Relaxed structures from a DFT study of the gas-phase protolysis Co(tmeda)Cl2 + HI → Co(tmeda)ClI + HCl; tmeda: tetramethylethylenediamine

They can include metastable forms and fragments. Learned potentials proposed many of the starting structures.

A free molecule (6 C, 1 Cl, 1 Co, 16 H, 1 I and 2 N atoms, quartet), relaxed in ωB97X-D3(BJ):
27
pbc="F F F"
Co 0.979 1.093 0.594
C 2.324 -1.418 -0.31
H 3.24 -0.84 -0.491
H 2.279 -1.654 0.761
H 2.357 -2.348 -0.906
N 1.158 -0.597 -0.682
C 1.257 -0.214 -2.1
H 2.177 0.363 -2.253
H 0.421 0.435 -2.387
H 1.268 -1.113 -2.745
C -0.101 -1.321 -0.403
H 0.018 -1.829 0.564
H -0.281 -2.101 -1.166
C -1.286 -0.364 -0.344
H -1.388 0.165 -1.302
H -2.222 -0.931 -0.184
N -1.104 0.654 0.713
C -1.427 0.104 2.042
H -0.798 -0.767 2.263
H -1.209 0.859 2.808
H -2.494 -0.182 2.092
C -1.947 1.832 0.451
H -1.669 2.279 -0.512
H -3.018 1.557 0.446
H -1.77 2.583 1.233
Cl 1.882 0.529 2.531
I 1.353 3.228 -0.712

The products' complex (6 C, 2 Cl, 1 Co, 17 H, 1 I and 2 N atoms, quartet), relaxed in ωB97X-D3(BJ):
29
pbc="F F F"
Co 1.02 0.868 0.815
C 2.334 -1.608 -0.177
H 2.368 -2.508 -0.818
H 2.253 -1.897 0.878
H 3.267 -1.042 -0.302
N 1.196 -0.747 -0.544
C 1.353 -0.291 -1.938
H 1.418 -1.158 -2.62
H 0.507 0.339 -2.238
H 2.265 0.313 -2.021
C -0.087 -1.461 -0.359
H -0.277 -2.148 -1.203
H 0.003 -2.077 0.547
C -1.248 -0.483 -0.212
H -2.198 -1.038 -0.109
H -1.331 0.143 -1.112
N -1.043 0.419 0.944
C -1.317 -0.27 2.219
H -2.372 -0.595 2.262
H -0.656 -1.136 2.342
H -1.105 0.415 3.05
C -1.908 1.608 0.838
H -2.974 1.319 0.872
H -1.689 2.287 1.672
H -1.705 2.135 -0.101
Cl 1.995 0.295 2.706
Cl -1.222 2.42 -2.942
I 1.427 3.111 -0.332
H -0.272 2.787 -2.116
